Relaxed point defects in MgSe (P63/mmc)

Each is one defect in a periodic cell, named by the atoms that it adds and removes. Nearby atoms may have rearranged, and its site needn't be the most stable one. Unless it was free, the lattice is the bulk crystal's, which may come from another functional.

Se in place of one Mg atom (Mg55Se57, charge -1, atomic moments summing to 0.6 μB), loosely relaxed in r2SCAN:
112
Lattice="-7.7298 -6.6942 0 -9.6623 3.3471 0 -1.9325 3.3471 -25.3613" pbc="T T T"
Mg -9.688 1.183 -23.866
Mg -11.598 -2.227 -23.83
Mg -17.381 1.058 -23.763
Mg -13.55 1.14 -23.827
Mg -5.882 1.087 -23.849
Mg -11.557 4.514 -23.781
Mg -7.771 4.492 -23.791
Se -9.602 -0.984 -22.424
Se -3.967 2.122 -22.43
Se -13.566 -1.066 -22.312
Se -11.603 2.268 -22.251
Se -9.619 5.547 -22.268
Se -15.449 2.228 -22.216
Se -7.767 2.219 -22.23
Mg -11.595 0.071 -20.782
Mg -5.867 3.325 -20.786
Mg -15.522 -0.01 -20.657
Mg -7.729 -0.069 -20.643
Mg -13.475 3.404 -20.645
Mg -9.683 3.406 -20.646
Se -11.024 -2.571 -20.37
Se -13.455 1.065 -19.052
Se -9.65 1.052 -19.048
Se -5.752 1.144 -19.047
Se -7.656 4.43 -19.034
Se -7.598 -2.213 -18.945
Se -11.558 4.35 -18.94
Se -11.511 -2.281 -18.157
Mg -9.37 -3.499 -17.524
Mg -7.683 -0.068 -17.405
Mg -15.376 0.016 -17.423
Mg -9.656 3.291 -17.422
Mg -13.475 3.354 -17.402
Mg -11.549 0.174 -17.337
Mg -5.919 3.225 -17.325
Se -17.338 -1.146 -15.8
Se -5.732 -1.126 -15.799
Se -11.566 2.222 -15.75
Se -7.739 2.195 -15.807
Se -13.539 -1.107 -15.734
Se -9.567 -1.081 -15.694
Se -3.877 2.139 -15.688
Mg -11.551 -2.255 -14.276
Mg -15.428 -2.245 -14.219
Mg -7.686 -2.234 -14.236
Mg -13.516 1.098 -14.206
Mg -9.639 1.084 -14.19
Mg -5.762 1.072 -14.208
Mg -11.58 4.465 -14.215
Se -9.637 -3.362 -12.636
Se -15.454 -0.009 -12.625
Se -11.578 -0.025 -12.624
Se -7.685 -0.005 -12.612
Se -3.835 -0.034 -12.599
Se -9.637 3.334 -12.64
Se -5.783 3.336 -12.638
Mg -7.718 -4.474 -11.079
Mg -13.513 -1.133 -11.081
Mg -9.643 -1.132 -11.081
Mg -5.776 -1.13 -11.062
Mg -11.576 2.209 -11.076
Mg -7.704 2.224 -11.078
Mg -3.846 2.218 -11.085
Se -15.448 -2.241 -9.499
Se -11.579 -2.246 -9.498
Se -7.717 -2.243 -9.49
Se -13.513 1.098 -9.487
Se -9.647 1.106 -9.501
Se -5.778 1.108 -9.488
Se -1.913 1.102 -9.497
Mg -13.514 -3.354 -7.94
Mg -9.652 -3.358 -7.94
Mg -5.784 -3.356 -7.937
Mg -11.581 -0.012 -7.941
Mg -7.717 -0.007 -7.94
Mg -3.851 -0.009 -7.938
Mg -9.649 3.338 -7.938
Se -11.584 -4.465 -6.343
Se -7.721 -4.461 -6.345
Se -13.518 -1.118 -6.346
Se -9.651 -1.116 -6.345
Se -5.791 -1.116 -6.343
Se -11.583 2.231 -6.346
Se -7.72 2.23 -6.346
Mg -9.659 -3.351 -4.74
Mg -13.528 -3.346 -4.745
Mg -5.794 -3.345 -4.741
Mg -11.59 0 -4.744
Mg -7.731 0 -4.739
Mg -3.861 0 -4.741
Mg -9.662 3.347 -4.741
Se -9.665 -5.58 -3.186
Se -15.465 -2.227 -3.201
Se -11.598 -2.233 -3.206
Se -7.73 -2.233 -3.191
Se -3.86 -2.227 -3.193
Se -9.666 1.118 -3.192
Se -5.802 1.121 -3.198
Mg -11.612 -4.456 -1.6
Mg -7.737 -4.462 -1.597
Mg -13.526 -1.112 -1.612
Mg -9.679 -1.114 -1.61
Mg -5.797 -1.11 -1.608
Mg -1.944 -1.114 -1.581
Mg -7.737 2.247 -1.613
Se -13.551 -3.321 -0.07
Se -9.685 -3.337 -0.071
Se -5.796 -3.345 -0.071
Se -11.599 -0.009 -0.062
Se -7.745 0.009 -0.064
Se -3.897 0.019 -0.061
Se -9.666 3.35 -0.064

Se in place of one Mg atom (Mg55Se57, charge -3, atomic moments summing to 0.6 μB), loosely relaxed in r2SCAN:
112
Lattice="-7.7298 -6.6942 0 -9.6623 3.3471 0 -1.9325 3.3471 -25.3613" pbc="T T T"
Mg -11.773 -2.406 -23.808
Mg -13.515 1.075 -23.765
Mg -9.635 1.432 -23.849
Mg -5.839 1.046 -23.738
Mg -11.628 4.515 -23.661
Mg -7.697 4.452 -23.735
Mg -17.462 1.012 -23.595
Se -9.89 -0.911 -23.172
Se -3.983 2.155 -22.252
Se -9.555 5.436 -22.261
Se -13.503 -1.137 -22.159
Se -15.47 2.151 -22.191
Se -11.626 2.212 -22.208
Se -7.737 2.145 -22.142
Se -9.376 -1.925 -20.776
Mg -11.368 -0.261 -20.622
Mg -13.489 3.339 -20.612
Mg -9.698 3.327 -20.587
Mg -5.757 3.322 -20.561
Mg -7.647 -0.097 -20.476
Mg -15.498 -0.045 -20.537
Se -13.437 1.073 -19.006
Se -5.761 1.075 -18.968
Se -11.599 4.321 -18.964
Se -7.757 4.393 -18.974
Se -9.622 1.112 -18.894
Se -11.927 -2.229 -18.723
Se -7.304 -2.264 -18.602
Mg -9.631 -3.241 -18.458
Mg -11.58 0.002 -17.379
Mg -13.495 3.286 -17.391
Mg -9.695 3.345 -17.371
Mg -15.255 -0.139 -17.267
Mg -7.673 -0.027 -17.302
Mg -5.87 3.25 -17.279
Se -9.643 -1.125 -15.776
Se -17.331 -1.21 -15.712
Se -5.718 -1.121 -15.665
Se -11.588 2.182 -15.729
Se -7.725 2.186 -15.74
Se -3.881 2.159 -15.743
Se -13.503 -1.136 -15.638
Mg -11.516 -2.311 -14.303
Mg -7.728 -2.289 -14.331
Mg -11.578 4.464 -14.294
Mg -15.477 -2.251 -14.205
Mg -9.663 1.04 -14.25
Mg -13.509 1.107 -14.172
Mg -5.733 1.097 -14.225
Se -9.647 -3.366 -12.617
Se -15.466 -0.01 -12.576
Se -11.582 -0.034 -12.598
Se -7.716 -0.027 -12.616
Se -3.826 -0.017 -12.565
Se -9.659 3.304 -12.6
Se -5.786 3.328 -12.604
Mg -7.728 -4.487 -11.092
Mg -13.525 -1.133 -11.092
Mg -9.644 -1.13 -11.096
Mg -5.794 -1.126 -11.089
Mg -11.577 2.207 -11.076
Mg -7.723 2.207 -11.103
Mg -3.852 2.224 -11.087
Se -15.46 -2.242 -9.489
Se -11.591 -2.242 -9.487
Se -7.732 -2.239 -9.482
Se -13.524 1.109 -9.48
Se -9.654 1.104 -9.479
Se -5.795 1.107 -9.483
Se -1.924 1.116 -9.478
Mg -13.534 -3.348 -7.944
Mg -9.663 -3.349 -7.931
Mg -5.803 -3.348 -7.941
Mg -11.597 -0.001 -7.95
Mg -7.729 -0.005 -7.937
Mg -3.866 0.001 -7.939
Mg -9.658 3.351 -7.936
Se -11.606 -4.448 -6.351
Se -13.55 -1.097 -6.372
Se -9.673 -1.109 -6.362
Se -11.593 2.249 -6.367
Se -7.736 -4.451 -6.346
Se -5.802 -1.101 -6.348
Se -7.741 2.242 -6.348
Mg -11.618 0.027 -4.763
Mg -13.576 -3.315 -4.745
Mg -9.686 -3.338 -4.717
Mg -5.818 -3.331 -4.724
Mg -7.753 0.001 -4.738
Mg -3.864 0.028 -4.734
Mg -9.689 3.376 -4.717
Se -11.668 -2.187 -3.273
Se -9.687 -5.566 -3.205
Se -15.495 -2.207 -3.202
Se -7.754 -2.217 -3.229
Se -3.863 -2.195 -3.239
Se -9.681 1.114 -3.234
Se -5.827 1.139 -3.208
Mg -11.687 -4.418 -1.61
Mg -13.528 -1.096 -1.564
Mg -9.725 -1.076 -1.618
Mg -5.828 -1.116 -1.626
Mg -1.961 -1.13 -1.582
Mg -7.753 2.286 -1.59
Mg -7.772 -4.43 -1.452
Se -9.842 -3.263 -0.241
Se -5.735 -3.27 -0.159
Se -3.938 0.022 -0.073
Se -7.749 0.052 -0.111
Se -9.701 3.267 -0.123
Se -13.59 -3.312 -0.019
Se -11.612 0.016 -0.032

Mg in place of one Se atom (Mg57Se55, charge +2), relaxed in r2SCAN:
112
Lattice="-7.7298 -6.6942 0 -9.6623 3.3471 0 -1.9325 3.3471 -25.3613" pbc="T T T"
Se -11.583 -0.005 -25.356
Se -15.452 0 -25.346
Se -7.74 -0.012 -25.345
Se -5.789 3.343 -25.332
Mg -11.591 -2.237 -23.728
Mg -17.388 1.105 -23.729
Mg -13.523 1.115 -23.737
Mg -9.665 1.112 -23.726
Mg -5.79 1.113 -23.732
Mg -11.601 4.46 -23.735
Mg -7.729 4.465 -23.731
Se -13.524 -1.115 -22.196
Se -9.659 -1.126 -22.2
Se -15.455 2.232 -22.2
Se -11.595 2.23 -22.203
Se -7.733 2.231 -22.202
Se -3.861 2.227 -22.196
Se -9.663 5.574 -22.2
Mg -9.661 -3.352 -20.61
Mg -15.458 -0.003 -20.612
Mg -11.595 -0.005 -20.613
Mg -7.729 -0.004 -20.614
Mg -13.526 3.344 -20.609
Mg -9.662 3.344 -20.613
Mg -5.797 3.348 -20.612
Se -11.595 -2.238 -19.021
Se -7.731 -2.24 -19.02
Se -13.53 1.111 -19.019
Se -9.663 1.108 -19.026
Se -5.802 1.109 -19.023
Se -11.594 4.455 -19.021
Se -7.731 4.455 -19.019
Mg -9.662 -3.351 -17.428
Mg -15.458 -0.003 -17.428
Mg -11.594 -0.003 -17.432
Mg -7.73 -0.003 -17.431
Mg -13.527 3.349 -17.429
Mg -9.661 3.342 -17.432
Mg -5.794 3.344 -17.429
Se -17.39 -1.125 -15.843
Se -13.523 -1.115 -15.842
Se -9.662 -1.117 -15.84
Se -5.8 -1.115 -15.841
Se -11.591 2.227 -15.848
Se -7.73 2.228 -15.844
Se -3.861 2.233 -15.846
Mg -15.456 -2.241 -14.313
Mg -11.59 -2.231 -14.305
Mg -7.732 -2.235 -14.316
Mg -13.519 1.114 -14.311
Mg -9.667 1.114 -14.308
Mg -5.796 1.119 -14.311
Mg -11.591 4.458 -14.313
Se -9.651 -3.351 -12.687
Se -15.469 -0.011 -12.697
Se -11.589 -0.001 -12.655
Se -7.745 0.005 -12.662
Se -3.857 -0.004 -12.71
Se -9.66 3.324 -12.66
Se -5.79 3.347 -12.698
Mg -17.38 -1.133 -11.169
Mg -13.547 -1.131 -11.192
Mg -5.807 -1.121 -11.225
Mg -11.605 2.226 -11.16
Mg -7.723 2.241 -11.16
Mg -3.834 2.228 -11.214
Mg -9.666 -1.124 -11.141
Se -13.606 1.137 -9.561
Se -5.73 1.139 -9.588
Se -15.443 -2.254 -9.515
Se -11.587 -2.251 -9.521
Se -7.75 -2.255 -9.506
Se -1.92 1.087 -9.539
Se -9.666 1.046 -9.37
Mg -11.888 -0.069 -8.131
Mg -7.437 -0.051 -8.138
Mg -13.505 -3.373 -8.003
Mg -9.674 -3.393 -8.027
Mg -5.834 -3.375 -7.975
Mg -3.837 0.025 -8
Mg -9.661 3.41 -8.013
Se -11.574 -4.426 -6.341
Se -7.754 -4.427 -6.341
Se -13.559 -1.166 -6.341
Se -5.767 -1.105 -6.341
Mg -9.669 0.366 -6.333
Se -11.604 2.195 -6.341
Se -7.716 2.168 -6.342
Mg -13.506 -3.374 -4.681
Mg -9.675 -3.392 -4.657
Mg -5.835 -3.376 -4.708
Mg -3.836 0.026 -4.684
Mg -9.661 3.411 -4.669
Mg -11.894 -0.07 -4.55
Mg -7.431 -0.052 -4.543
Se -9.667 1.044 -3.318
Se -15.442 -2.254 -3.166
Se -11.589 -2.253 -3.16
Se -7.751 -2.257 -3.175
Se -9.651 -5.607 -3.143
Se -3.946 -2.208 -3.121
Se -5.727 1.139 -3.091
Mg -11.564 -4.467 -1.467
Mg -7.717 -4.482 -1.514
Mg -13.547 -1.13 -1.489
Mg -9.667 -1.123 -1.542
Mg -5.808 -1.122 -1.455
Mg -1.943 -1.122 -1.523
Mg -7.723 2.24 -1.523
Se -11.589 -0.001 -0.026
Se -7.747 0.004 -0.02
Se -9.661 3.324 -0.022

Mg in place of one Se atom (Mg57Se55, charge +4), relaxed in r2SCAN:
112
Lattice="-7.7298 -6.6942 0 -9.6623 3.3471 0 -1.9325 3.3471 -25.3613" pbc="T T T"
Se -15.414 0.029 -25.295
Se -11.569 -0.017 -25.336
Se -7.742 -0.01 -25.318
Se -5.838 3.362 -25.271
Mg -11.595 -2.235 -23.674
Mg -17.392 1.116 -23.675
Mg -13.501 1.116 -23.673
Mg -9.665 1.109 -23.687
Mg -5.801 1.11 -23.676
Mg -11.597 4.459 -23.709
Mg -7.741 4.473 -23.661
Se -13.523 -1.115 -22.172
Se -9.663 -1.13 -22.192
Se -15.449 2.235 -22.194
Se -11.589 2.234 -22.203
Se -7.748 2.232 -22.194
Se -3.86 2.221 -22.201
Se -9.668 5.575 -22.199
Mg -9.667 -3.355 -20.596
Mg -15.456 -0.003 -20.594
Mg -11.598 -0.005 -20.594
Mg -7.728 -0.004 -20.6
Mg -13.527 3.344 -20.595
Mg -9.662 3.344 -20.594
Mg -5.798 3.345 -20.598
Se -11.595 -2.24 -19.022
Se -7.733 -2.243 -19.024
Se -13.529 1.114 -19.015
Se -9.667 1.103 -19.023
Se -5.802 1.112 -19.025
Se -11.597 4.45 -19.024
Se -7.731 4.455 -19.016
Mg -7.729 -0.003 -17.451
Mg -9.664 -3.352 -17.448
Mg -15.459 -0.003 -17.445
Mg -11.594 -0.004 -17.446
Mg -13.529 3.345 -17.443
Mg -9.666 3.34 -17.447
Mg -5.795 3.345 -17.447
Se -17.393 -1.129 -15.851
Se -3.861 2.231 -15.87
Se -13.517 -1.111 -15.848
Se -9.656 -1.112 -15.841
Se -5.816 -1.116 -15.85
Se -11.59 2.221 -15.842
Se -7.737 2.227 -15.843
Mg -15.459 -2.231 -14.368
Mg -11.569 -2.23 -14.37
Mg -7.733 -2.238 -14.355
Mg -13.531 1.11 -14.366
Mg -5.808 1.125 -14.383
Mg -11.594 4.46 -14.367
Mg -9.665 1.112 -14.332
Se -3.905 0.015 -12.772
Se -9.636 -3.363 -12.706
Se -13.481 -3.318 -12.748
Se -15.472 -0.009 -12.725
Se -11.569 -0.004 -12.617
Se -7.784 0.016 -12.612
Se -9.652 3.291 -12.635
Mg -5.829 -1.123 -11.298
Mg -3.83 2.239 -11.29
Mg -11.723 2.262 -11.325
Mg -7.604 2.304 -11.288
Mg -9.663 -1.194 -11.164
Mg -17.36 -1.138 -11.232
Mg -13.551 -1.118 -11.25
Se -1.91 0.985 -9.612
Se -13.666 1.164 -9.616
Se -5.697 1.16 -9.642
Se -15.418 -2.268 -9.548
Se -11.559 -2.275 -9.502
Se -7.782 -2.313 -9.474
Se -9.665 0.866 -8.945
Mg -7.332 -0.072 -8.212
Mg -12.007 -0.044 -8.198
Mg -9.688 -3.608 -8.137
Mg -9.621 3.492 -8.074
Mg -13.473 -3.367 -8.042
Mg -5.837 -3.387 -8.003
Mg -3.862 0.031 -8.043
Se -11.538 -4.427 -6.341
Se -7.754 -4.445 -6.341
Se -13.509 -1.137 -6.341
Se -5.834 -1.119 -6.341
Mg -9.658 0.987 -6.341
Se -11.771 2.26 -6.342
Se -7.558 2.28 -6.341
Mg -5.837 -3.387 -4.679
Mg -13.474 -3.367 -4.64
Mg -3.861 0.031 -4.639
Mg -9.621 3.491 -4.609
Mg -9.688 -3.607 -4.545
Mg -7.332 -0.071 -4.469
Mg -12.007 -0.043 -4.484
Se -9.665 0.865 -3.736
Se -11.559 -2.275 -3.18
Se -7.782 -2.313 -3.207
Se -15.419 -2.268 -3.134
Se -4.004 -2.184 -3.066
Se -1.909 0.986 -3.069
Se -5.697 1.16 -3.04
Mg -9.663 -1.195 -1.517
Mg -11.56 -4.455 -1.392
Mg -7.697 -4.485 -1.449
Mg -13.552 -1.118 -1.432
Mg -5.829 -1.124 -1.383
Mg -2.061 -1.085 -1.357
Mg -7.604 2.304 -1.394
Se -11.569 -0.004 -0.065
Se -7.784 0.017 -0.069
Se -9.653 3.29 -0.047

Mg in place of one Se atom (Mg57Se55, charge -2), relaxed in r2SCAN:
112
Lattice="-7.7298 -6.6942 0 -9.6623 3.3471 0 -1.9325 3.3471 -25.3613" pbc="T T T"
Se -9.668 -3.302 -25.277
Se -15.468 0.005 -25.288
Se -11.598 0.013 -25.314
Se -7.704 0.002 -25.309
Se -13.525 3.355 -25.323
Se -9.667 3.35 -25.311
Se -5.802 3.362 -25.33
Mg -11.6 -2.204 -23.775
Mg -17.396 1.137 -23.759
Mg -13.522 1.134 -23.786
Mg -9.66 1.123 -23.793
Mg -5.789 1.121 -23.788
Mg -11.599 4.473 -23.793
Mg -7.742 4.465 -23.782
Se -13.534 -1.101 -22.179
Se -9.669 -1.089 -22.158
Se -15.455 2.243 -22.166
Se -11.599 2.247 -22.178
Se -7.732 2.245 -22.178
Se -3.868 2.247 -22.18
Se -9.671 5.586 -22.165
Mg -9.67 -3.333 -20.628
Mg -15.467 0.014 -20.627
Mg -11.602 0.022 -20.626
Mg -7.733 0.017 -20.625
Mg -13.528 3.364 -20.628
Mg -9.671 3.357 -20.627
Mg -5.801 3.359 -20.63
Se -11.604 -2.217 -19.026
Se -7.739 -2.215 -19.023
Se -13.534 1.129 -19.02
Se -9.673 1.129 -19.02
Se -5.806 1.125 -19.022
Se -11.604 4.471 -19.02
Se -7.737 4.471 -19.026
Mg -9.673 -3.329 -17.421
Mg -15.463 0.015 -17.422
Mg -11.598 0.016 -17.416
Mg -7.736 0.013 -17.415
Mg -13.531 3.362 -17.414
Mg -9.669 3.361 -17.417
Mg -5.805 3.36 -17.419
Se -17.398 -1.088 -15.887
Se -13.525 -1.103 -15.879
Se -9.668 -1.103 -15.869
Se -5.801 -1.106 -15.867
Se -11.599 2.245 -15.864
Se -7.739 2.241 -15.877
Se -3.873 2.247 -15.862
Mg -15.462 -2.21 -14.285
Mg -11.591 -2.214 -14.258
Mg -7.728 -2.224 -14.25
Mg -13.52 1.119 -14.255
Mg -9.665 1.125 -14.251
Mg -5.811 1.119 -14.265
Mg -11.6 4.489 -14.27
Se -9.666 3.393 -12.767
Se -5.805 3.35 -12.754
Se -9.666 -3.337 -12.731
Se -15.435 0 -12.736
Se -11.592 0.006 -12.723
Se -7.732 0.004 -12.733
Se -3.872 0.017 -12.714
Mg -11.609 2.267 -11.15
Mg -7.71 2.266 -11.159
Mg -7.727 -4.463 -11.1
Mg -13.509 -1.141 -11.09
Mg -5.808 -1.133 -11.105
Mg -3.865 2.242 -11.084
Mg -9.659 -1.148 -11.048
Se -9.658 1.234 -9.735
Se -11.623 -2.269 -9.601
Se -7.666 -2.275 -9.617
Se -15.444 -2.24 -9.567
Se -13.517 1.117 -9.551
Se -5.822 1.095 -9.566
Se -1.939 1.094 -9.544
Mg -7.839 0.037 -8.051
Mg -11.494 0.118 -8.038
Mg -9.599 -3.504 -7.869
Mg -13.498 -3.358 -7.941
Mg -5.764 -3.396 -7.941
Mg -3.956 -0.047 -7.925
Mg -9.628 3.281 -7.941
Se -11.697 -4.613 -6.343
Se -7.559 -4.645 -6.343
Se -13.355 -1.166 -6.344
Mg -9.72 -1.24 -6.339
Se -5.964 -1.209 -6.342
Se -7.702 2.186 -6.341
Se -11.639 2.27 -6.344
Mg -9.6 -3.506 -4.816
Mg -3.956 -0.048 -4.761
Mg -13.497 -3.355 -4.744
Mg -5.764 -3.395 -4.744
Mg -9.627 3.282 -4.744
Mg -7.836 0.041 -4.631
Mg -11.495 0.12 -4.644
Se -9.667 -5.599 -3.142
Se -11.623 -2.269 -3.083
Se -7.663 -2.275 -3.067
Se -15.443 -2.238 -3.117
Se -3.854 -2.228 -3.133
Se -5.819 1.098 -3.12
Se -9.654 1.236 -2.949
Mg -11.592 -4.451 -1.598
Mg -7.726 -4.463 -1.583
Mg -13.508 -1.141 -1.594
Mg -9.658 -1.148 -1.638
Mg -5.806 -1.13 -1.578
Mg -1.945 -1.08 -1.535
Mg -7.707 2.268 -1.524

Mg in place of one Se atom (Mg57Se55, charge +3, atomic moments summing to 0.3 μB), loosely relaxed in r2SCAN:
112
Lattice="-7.7298 -6.6942 0 -9.6623 3.3471 0 -1.9325 3.3471 -25.3613" pbc="T T T"
Se -11.58 -0.011 -25.351
Se -15.439 0.008 -25.332
Se -7.743 -0.01 -25.336
Se -5.805 3.345 -25.307
Mg -11.593 -2.238 -23.706
Mg -17.389 1.105 -23.707
Mg -13.515 1.114 -23.71
Mg -9.669 1.106 -23.707
Mg -5.792 1.108 -23.705
Mg -11.598 4.454 -23.72
Mg -7.735 4.465 -23.703
Se -13.525 -1.116 -22.19
Se -9.66 -1.134 -22.198
Se -15.452 2.227 -22.198
Se -11.594 2.227 -22.2
Se -7.741 2.228 -22.202
Se -3.858 2.224 -22.2
Se -9.665 5.572 -22.202
Mg -9.662 -3.357 -20.601
Mg -15.458 -0.009 -20.603
Mg -11.597 -0.01 -20.605
Mg -7.728 -0.008 -20.608
Mg -13.528 3.343 -20.604
Mg -9.662 3.342 -20.605
Mg -5.798 3.344 -20.606
Se -11.594 -2.243 -19.019
Se -7.731 -2.244 -19.021
Se -13.53 1.111 -19.019
Se -9.666 1.103 -19.026
Se -5.802 1.107 -19.024
Se -11.596 4.448 -19.023
Se -7.731 4.45 -19.017
Mg -9.662 -3.359 -17.437
Mg -15.458 -0.008 -17.435
Mg -11.596 -0.006 -17.438
Mg -7.73 -0.006 -17.44
Mg -13.529 3.345 -17.434
Mg -9.663 3.339 -17.439
Mg -5.795 3.341 -17.437
Se -3.862 2.231 -15.852
Se -17.391 -1.131 -15.844
Se -13.521 -1.119 -15.842
Se -9.661 -1.12 -15.843
Se -5.808 -1.121 -15.841
Se -11.588 2.223 -15.843
Se -7.733 2.225 -15.843
Mg -15.458 -2.242 -14.336
Mg -11.583 -2.232 -14.333
Mg -7.736 -2.24 -14.335
Mg -13.522 1.108 -14.337
Mg -9.664 1.107 -14.321
Mg -5.803 1.117 -14.34
Mg -11.592 4.456 -14.336
Se -9.649 -3.357 -12.692
Se -13.507 -3.339 -12.712
Se -15.472 -0.01 -12.706
Se -3.871 -0.003 -12.736
Se -11.582 -0.003 -12.635
Se -7.756 0.006 -12.637
Se -9.658 3.304 -12.643
Mg -5.812 -1.124 -11.257
Mg -3.836 2.23 -11.254
Mg -17.373 -1.132 -11.204
Mg -13.549 -1.127 -11.224
Mg -9.663 -1.148 -11.152
Mg -11.649 2.228 -11.222
Mg -7.681 2.262 -11.202
Se -1.918 1.039 -9.58
Se -13.626 1.146 -9.582
Se -5.719 1.15 -9.606
Se -11.568 -2.252 -9.501
Se -7.773 -2.271 -9.477
Se -15.43 -2.248 -9.525
Se -9.664 0.996 -9.213
Mg -11.926 -0.047 -8.165
Mg -7.402 -0.047 -8.171
Mg -9.682 -3.528 -8.101
Mg -13.487 -3.364 -8.023
Mg -5.828 -3.369 -7.987
Mg -3.857 0.026 -8.025
Mg -9.646 3.461 -8.048
Se -11.545 -4.426 -6.341
Se -7.763 -4.428 -6.341
Se -13.524 -1.145 -6.341
Se -5.8 -1.101 -6.341
Mg -9.667 0.714 -6.34
Se -11.668 2.238 -6.342
Se -7.657 2.225 -6.342
Mg -13.487 -3.365 -4.659
Mg -5.828 -3.369 -4.696
Mg -3.857 0.025 -4.658
Mg -9.682 -3.528 -4.582
Mg -9.646 3.461 -4.635
Mg -11.926 -0.048 -4.517
Mg -7.401 -0.048 -4.511
Se -9.664 0.993 -3.47
Se -11.569 -2.253 -3.181
Se -7.772 -2.272 -3.204
Se -15.43 -2.248 -3.156
Se -9.648 -5.656 -3.102
Se -3.964 -2.202 -3.1
Se -5.718 1.149 -3.075
Mg -7.711 -4.48 -1.478
Mg -13.549 -1.127 -1.458
Mg -9.663 -1.15 -1.529
Mg -1.988 -1.119 -1.459
Mg -7.68 2.262 -1.479
Mg -11.565 -4.464 -1.428
Mg -5.813 -1.125 -1.424
Se -11.582 -0.003 -0.046
Se -7.758 0.005 -0.045
Se -9.658 3.303 -0.038

Mg in place of one Se atom (Mg57Se55, charge +1, atomic moments summing to 0.3 μB), loosely relaxed in r2SCAN:
112
Lattice="-7.7298 -6.6942 0 -9.6623 3.3471 0 -1.9325 3.3471 -25.3613" pbc="T T T"
Se -9.66 -3.326 -25.321
Se -15.464 0 -25.322
Se -11.584 0.001 -25.338
Se -7.73 -0.009 -25.32
Se -13.533 3.348 -25.348
Se -9.662 3.353 -25.338
Se -5.785 3.355 -25.32
Mg -11.589 -2.222 -23.728
Mg -17.388 1.118 -23.725
Mg -13.528 1.121 -23.745
Mg -9.661 1.119 -23.734
Mg -5.79 1.117 -23.74
Mg -11.603 4.471 -23.743
Mg -7.729 4.47 -23.736
Se -13.525 -1.111 -22.185
Se -9.661 -1.108 -22.178
Se -15.456 2.24 -22.182
Se -11.596 2.238 -22.191
Se -7.728 2.238 -22.188
Se -3.865 2.236 -22.182
Se -9.663 5.581 -22.182
Mg -9.662 -3.343 -20.613
Mg -15.458 0.005 -20.615
Mg -11.597 0.006 -20.614
Mg -7.728 0.007 -20.612
Mg -13.527 3.351 -20.612
Mg -9.662 3.351 -20.616
Mg -5.798 3.354 -20.613
Se -11.598 -2.231 -19.022
Se -7.732 -2.23 -19.021
Se -13.53 1.117 -19.019
Se -9.665 1.117 -19.023
Se -5.8 1.117 -19.021
Se -11.597 4.463 -19.022
Se -7.73 4.464 -19.022
Mg -9.665 -3.342 -17.427
Mg -15.46 0.006 -17.428
Mg -11.596 0.005 -17.43
Mg -7.731 0.004 -17.427
Mg -9.663 3.35 -17.43
Mg -13.529 3.356 -17.429
Mg -5.797 3.35 -17.426
Se -17.393 -1.11 -15.865
Se -13.525 -1.108 -15.859
Se -9.666 -1.108 -15.853
Se -5.795 -1.109 -15.855
Se -11.596 2.237 -15.86
Se -7.733 2.233 -15.859
Se -3.865 2.237 -15.856
Mg -15.458 -2.23 -14.317
Mg -11.596 -2.225 -14.297
Mg -7.731 -2.229 -14.31
Mg -13.52 1.116 -14.302
Mg -9.673 1.124 -14.299
Mg -5.799 1.123 -14.306
Mg -11.592 4.473 -14.314
Se -9.654 -3.347 -12.704
Se -15.461 -0.009 -12.723
Se -11.603 0 -12.694
Se -7.733 0.005 -12.704
Se -3.854 0.007 -12.723
Se -5.803 3.349 -12.723
Se -9.663 3.368 -12.721
Mg -17.376 -1.132 -11.15
Mg -13.552 -1.138 -11.179
Mg -5.806 -1.12 -11.221
Mg -3.836 2.233 -11.194
Mg -11.582 2.254 -11.169
Mg -7.747 2.255 -11.176
Mg -9.668 -1.112 -11.149
Se -11.609 -2.258 -9.578
Se -7.727 -2.26 -9.572
Se -13.599 1.137 -9.575
Se -9.664 1.129 -9.585
Se -5.739 1.14 -9.597
Se -15.447 -2.253 -9.515
Se -1.918 1.111 -9.518
Mg -11.804 -0.028 -8.204
Mg -7.518 -0.018 -8.202
Mg -13.51 -3.376 -7.981
Mg -5.833 -3.377 -7.96
Mg -9.662 -3.3 -8.008
Mg -3.837 0.004 -7.978
Mg -9.664 3.325 -7.99
Se -7.746 -4.456 -6.341
Se -11.571 -4.445 -6.342
Se -13.504 -1.166 -6.341
Se -5.817 -1.106 -6.34
Mg -9.66 -0.308 -6.343
Se -11.555 2.073 -6.341
Se -7.776 2.057 -6.342
Mg -13.509 -3.377 -4.702
Mg -5.831 -3.378 -4.723
Mg -9.662 -3.301 -4.674
Mg -3.836 0.004 -4.703
Mg -9.662 3.324 -4.692
Mg -11.798 -0.028 -4.479
Mg -7.52 -0.016 -4.48
Se -9.646 -5.583 -3.164
Se -15.444 -2.254 -3.167
Se -11.609 -2.258 -3.102
Se -7.726 -2.261 -3.112
Se -3.934 -2.212 -3.107
Se -9.662 1.132 -3.094
Se -5.736 1.139 -3.084
Mg -11.563 -4.461 -1.488
Mg -7.711 -4.479 -1.531
Mg -13.551 -1.138 -1.501
Mg -9.665 -1.111 -1.533
Mg -5.804 -1.12 -1.462
Mg -1.918 -1.093 -1.512
Mg -7.745 2.254 -1.507
